Relaxed surfaces of TlHo2As3O12 (I41/a)

Miller indices refer to the conventional cell with roughly a = 4.9 Å, c = 33.6 Å. A slab's termination, or an adsorbate's site, needn't be the most stable one. Unless it was free, the lattice is the bulk crystal's, which may come from another functional.

A (001) slab (6 As, 4 Ho, 24 O and 2 Tl atoms), relaxed in r2SCAN+rVV10 with the first 16 atoms held:
36
Lattice="4.9488 0 0 0 4.9488 0 0 0 31.0901" pbc="T T F"
O 1.239 2.951 12.193
O 3.71 4.473 12.193
O 1.249 0.503 13.231
O 3.7 1.972 13.231
As 0 1.237 14.129
Tl 2.474 3.712 14.129
O 0.734 2.486 15.026
O 4.214 4.937 15.026
O 3.235 2.476 16.064
O 1.713 4.947 16.064
As 2.474 1.237 16.938
Ho 0 3.712 16.935
O 3.722 0.494 17.817
O 1.227 1.98 17.817
O 3.722 2.968 18.833
O 1.227 4.455 18.833
O 3.644 2.829 7.647
O 1.305 4.595 7.647
As 2.474 3.712 8.475
Ho 0 1.237 8.614
O 1.675 2.494 9.396
O 3.274 4.929 9.396
O 0.752 0.02 10.461
O 4.197 2.454 10.461
Ho 2.474 1.237 11.316
As 0 3.712 11.322
Ho 0 1.237 19.719
As 2.474 3.712 19.712
O 3.252 0 20.572
O 1.697 2.474 20.572
O 4.162 2.489 21.662
O 0.787 4.934 21.662
Tl 2.474 1.237 22.493
As 0 3.712 22.595
O 1.169 2.854 23.484
O 3.78 4.57 23.484

A (001) slab (6 As, 4 Ho, 24 O and 2 Tl atoms), relaxed in r2SCAN+rVV10:
36
Lattice="4.9488 0 0 0 4.9488 0 0 0 31.1117" pbc="T T F"
O 4.046 2.551 7.637
O 0.903 4.872 7.637
As 0 3.712 8.458
Ho 2.474 1.237 8.613
O 1.19 2.877 9.378
O 3.758 4.546 9.378
O 1.265 0.491 10.48
O 3.684 1.983 10.48
Tl 2.474 3.712 11.347
As 0 1.237 11.355
O 0.735 2.487 12.248
O 4.214 4.936 12.248
O 3.235 2.476 13.296
O 1.714 4.947 13.296
As 2.474 1.237 14.169
Ho 0 3.712 14.164
O 3.723 0.493 15.047
O 1.226 1.981 15.047
O 3.723 2.968 16.065
O 1.226 4.455 16.065
Ho 0 1.237 16.947
As 2.474 3.712 16.943
O 3.235 0.002 17.816
O 1.714 2.473 17.816
O 0.735 0.013 18.864
O 4.214 2.461 18.864
Tl 2.474 1.237 19.764
As 0 3.712 19.757
O 1.265 2.965 20.631
O 3.684 4.458 20.631
O 1.19 0.403 21.734
O 3.758 2.071 21.734
Ho 2.474 3.712 22.499
As 0 1.237 22.654
O 4.046 0.077 23.475
O 0.903 2.397 23.475

A (116) slab (24 As, 16 Ho, 96 O and 8 Tl atoms), relaxed in r2SCAN+rVV10:
144
Lattice="6.9986 0 0 0 19.7998 0 0 0 26.8622" pbc="T T F"
O 4.026 18.761 7.725
O 4.393 5.66 7.775
O 4.286 12.226 7.799
O 2.311 9.742 8.035
O 2.281 16.394 8.045
O 2.431 3.239 8.092
O 0.136 4.764 8.142
O 0.258 18.156 8.071
O 0.227 11.48 8.184
O 1.618 7.03 8.393
O 1.552 13.753 8.503
O 6.445 15.661 8.46
O 6.578 2.356 8.589
O 6.554 8.976 8.617
As 3.176 6.527 8.669
As 3.089 13.14 8.715
O 1.671 0.685 8.839
As 0.935 3.442 8.805
Ho 6.331 6.709 8.831
As 0.859 10.078 8.822
Ho 6.274 13.358 8.836
As 0.803 16.684 8.757
As 3.165 19.733 8.817
Tl 6.422 0.16 8.898
Ho 4.272 16.759 8.932
Ho 4.44 3.575 8.972
O 4.236 7.827 9.025
Tl 4.283 10.152 8.963
O 4.168 14.43 8.992
O 4.318 1.185 9.059
O 3.075 5.329 9.875
O 2.926 11.948 9.908
O 3.054 18.454 9.974
O 5.782 5.016 10.266
O 5.735 11.648 10.266
O 5.76 18.181 10.266
O 1.069 16.514 10.445
O 1.202 3.415 10.514
O 1.201 10.019 10.549
O 5.797 7.736 11.128
O 5.825 14.346 11.082
O 5.851 1.195 11.245
O 4.062 3.236 11.192
O 4.036 16.378 11.153
O 4.019 9.827 11.26
O 2.967 0.853 11.712
O 2.934 7.385 11.709
O 2.927 13.999 11.693
As 4.384 14.878 11.836
As 4.399 1.739 11.917
Ho 2.613 4.99 11.946
As 6.132 5.055 11.906
As 4.372 8.297 11.884
As 6.111 11.672 11.901
As 6.132 18.254 11.906
Ho 0.901 1.76 11.998
O 0.562 5.988 11.977
Tl 0.861 8.372 12.001
Ho 2.607 11.608 12.001
O 0.539 12.612 11.997
Ho 0.87 14.968 11.996
Tl 2.64 18.214 12.033
O 0.558 19.204 12.015
O 6.554 3.6 12.671
O 4.718 5.591 12.688
O 6.5 10.216 12.682
O 4.727 12.222 12.722
O 6.545 16.777 12.666
O 4.775 18.825 12.759
O 2.287 3.156 13.269
O 2.262 16.406 13.3
O 2.271 9.832 13.362
O 4.727 14.925 13.5
O 4.712 1.801 13.593
O 4.736 8.351 13.563
O 2.223 5.932 14.103
O 2.272 12.535 14.14
O 0.444 1.357 14.192
O 0.453 7.98 14.196
O 0.499 14.541 14.181
O 2.28 19.166 14.175
O 6.44 5.553 14.848
Tl 4.359 6.543 14.829
As 2.599 3.218 14.945
Ho 6.097 3.197 14.864
Ho 6.129 9.789 14.867
O 6.459 12.144 14.865
Ho 4.391 13.149 14.861
Tl 6.137 16.385 14.861
O 6.437 18.768 14.886
Ho 4.385 19.767 14.917
As 0.866 6.502 14.956
As 2.614 9.879 15.026
As 0.887 13.084 14.961
As 2.627 16.46 14.978
As 0.867 19.701 14.956
O 4.032 4.104 15.15
O 4.072 10.758 15.169
O 4.064 17.371 15.153
O 1.148 3.762 15.617
O 2.98 14.93 15.602
O 2.937 1.722 15.67
O 2.962 8.379 15.709
O 1.202 17.021 15.735
O 1.174 10.411 15.78
O 5.797 1.542 16.348
O 5.798 14.738 16.313
O 5.93 8.243 16.417
O 1.238 6.575 16.596
O 1.263 13.109 16.597
O 1.217 19.74 16.596
O 3.945 6.303 16.889
O 4.072 12.809 16.954
O 3.923 19.428 16.987
O 2.681 3.772 17.803
O 2.763 16.93 17.837
Ho 2.559 1.382 17.89
Ho 2.726 7.998 17.93
O 2.83 10.326 17.871
Tl 2.716 14.605 17.899
O 5.327 4.273 18.023
Tl 0.576 4.797 17.964
As 3.833 5.024 18.046
Ho 0.724 11.399 18.026
As 6.139 14.679 18.04
Ho 0.668 18.048 18.031
As 6.064 1.515 18.057
As 6.196 8.072 18.105
As 3.91 11.617 18.147
O 0.445 15.78 18.245
As 3.823 18.23 18.193
O 0.421 2.601 18.273
O 0.553 9.096 18.403
O 5.447 11.004 18.359
O 5.381 17.727 18.469
O 6.862 0.193 18.721
O 6.772 13.276 18.679
O 4.568 1.718 18.771
O 6.74 6.601 18.791
O 4.718 8.363 18.817
O 4.687 15.015 18.828
O 2.972 5.996 19.137
O 2.712 12.531 19.063
O 2.606 19.097 19.088

A (103) slab (18 As, 12 Ho, 72 O and 6 Tl atoms), relaxed in r2SCAN+rVV10:
108
Lattice="4.9488 0 0 -2.4744 18.3556 0 0 0 27.7934" pbc="T T F"
O 2.793 5.884 7.446
O 0.19 12.008 7.485
O -2.232 18.138 7.535
O -0.614 8.192 7.749
O 1.68 14.278 7.825
O 1.745 2.099 7.866
Ho 1.322 4.245 7.913
Tl -1.141 10.309 8.02
Ho 1.281 16.437 7.951
O 4.302 3.216 8.378
O 1.871 9.246 8.404
O -0.705 15.435 8.376
As 3.7 6.815 8.519
As 1.187 0.693 8.591
As 1.156 12.887 8.602
O 0.155 5.887 8.935
O 0.101 18.088 8.976
O 2.552 11.981 9.053
O 2.384 4.398 9.745
O 2.342 16.584 9.771
As 3.71 3.33 9.927
O 0.066 10.587 9.851
As -1.273 15.526 9.94
O 2.912 7.114 10.004
As 1.298 9.425 9.977
O 0.446 1.049 10.113
O 0.403 13.287 10.092
O 2.944 2.047 10.733
O 0.503 8.122 10.728
O 2.938 14.224 10.735
O -0.011 3.888 10.956
Ho 1.24 5.948 11.014
O 2.561 9.946 10.999
O -0.056 16.071 10.978
Tl 1.203 18.204 11.044
Ho -1.241 12.05 11.077
Ho 1.23 2.392 12.189
Ho 1.22 14.603 12.164
O 2.445 4.431 12.313
Tl 3.759 8.482 12.254
O 2.394 16.677 12.34
O -0.025 10.564 12.382
O 1.931 0.16 12.529
O -0.491 6.236 12.521
O 1.948 12.368 12.533
O 1.973 7.194 12.933
O -0.504 13.298 12.917
O 4.461 1.107 12.973
As 3.704 4.936 13.325
As -1.279 17.196 13.327
As 1.235 11.077 13.378
O 0.018 3.846 13.649
O -0.023 16.084 13.608
O 2.486 9.991 13.723
O 2.457 2.501 14.145
O 2.462 14.713 14.07
O 0.023 8.62 14.185
As -1.235 13.626 14.415
As 3.719 1.412 14.469
As 1.279 7.507 14.466
O 2.962 5.241 14.82
O 0.504 11.406 14.877
O -1.973 17.51 14.86
O 2.966 0.112 15.272
O 0.543 6.188 15.264
O 3.001 12.335 15.261
O 0.025 14.14 15.412
O 0.029 1.917 15.48
O 2.555 8.027 15.453
Tl 1.19 16.221 15.539
Ho 1.245 3.956 15.604
Ho -1.22 10.1 15.629
Tl 3.746 6.499 16.749
Ho 1.241 12.653 16.716
Ho 1.235 0.4 16.779
O 2.485 2.46 16.838
O 0.056 8.632 16.815
O 2.388 14.758 16.795
O -0.47 4.301 17.06
O 2.011 10.479 17.058
O -0.503 16.581 17.066
O 2.029 5.298 17.68
O -0.403 11.416 17.701
As -1.298 15.278 17.817
O 2.036 17.589 17.79
As 3.713 3.018 17.867
As 1.273 9.177 17.853
O -0.066 14.117 17.942
O 0.091 1.949 18.048
O 2.607 8.12 18.022
O 2.397 12.722 18.74
O -0.101 6.615 18.818
O 2.319 0.46 18.858
As 1.288 5.655 19.202
As -1.156 11.816 19.191
As 1.248 17.888 19.275
O 3.121 3.132 19.416
O 0.705 9.269 19.417
O -1.871 15.457 19.39
Ho 3.668 8.266 19.842
Tl 1.141 14.394 19.773
Ho 1.152 2.103 19.881
O 0.729 4.249 19.927
O 3.269 10.425 19.968
O 0.614 16.511 20.045
O 4.631 0.463 20.348
O 2.232 6.565 20.258
O -0.19 12.695 20.308

A (001) slab (12 As, 8 Ho, 48 O and 4 Tl atoms), relaxed in r2SCAN+rVV10 with the first 40 atoms held:
72
Lattice="4.9488 0 0 0 4.9488 0 0 0 47.8778" pbc="T T F"
O 0.734 2.486 15.026
O 4.214 4.937 15.026
O 3.235 2.476 16.064
O 1.713 4.947 16.064
As 2.474 1.237 16.938
Ho 0 3.712 16.935
O 3.722 0.494 17.817
O 1.227 1.98 17.817
O 3.722 2.968 18.833
O 1.227 4.455 18.833
Ho 0 1.237 19.716
As 2.474 3.712 19.713
O 3.235 0.001 20.587
O 1.713 2.473 20.587
O 0.734 0.012 21.625
O 4.214 2.463 21.625
Tl 2.474 1.237 22.522
As 0 3.712 22.522
O 1.249 2.977 23.42
O 3.7 4.446 23.42
O 1.239 0.476 24.458
O 3.71 1.998 24.458
As 0 1.237 25.332
Ho 2.474 3.712 25.329
O 0.743 2.484 26.211
O 4.206 4.939 26.211
O 3.217 2.484 27.227
O 1.731 4.939 27.227
As 2.474 1.237 28.107
Ho 0 3.712 28.11
O 3.713 0.476 28.981
O 1.236 1.998 28.981
O 3.723 2.977 30.018
O 1.226 4.446 30.018
Tl 0 1.237 30.916
As 2.474 3.712 30.916
O 3.209 0.012 31.814
O 1.74 2.463 31.814
O 0.761 0.001 32.851
O 4.188 2.473 32.851
O 3.644 2.829 7.645
O 1.305 4.595 7.645
As 2.474 3.712 8.472
Ho 0 1.237 8.612
O 1.675 2.494 9.393
O 3.274 4.93 9.393
O 0.752 0.02 10.458
O 4.197 2.454 10.458
Ho 2.474 1.237 11.313
As 0 3.712 11.32
O 1.24 2.949 12.189
O 3.708 4.474 12.189
O 1.25 0.504 13.231
O 3.699 1.971 13.231
As 0 1.237 14.128
Tl 2.474 3.712 14.129
Ho 2.474 1.237 33.723
As 0 3.712 33.726
O 1.249 2.968 34.604
O 3.7 4.455 34.604
O 1.246 0.486 35.623
O 3.702 1.988 35.623
As 0 1.237 36.499
Ho 2.474 3.712 36.509
O 4.169 0.002 37.36
O 0.779 2.472 37.36
O 1.688 0.014 38.453
O 3.261 2.46 38.453
Tl 0 3.712 39.283
As 2.474 1.237 39.385
O 3.644 0.38 40.274
O 1.305 2.094 40.274
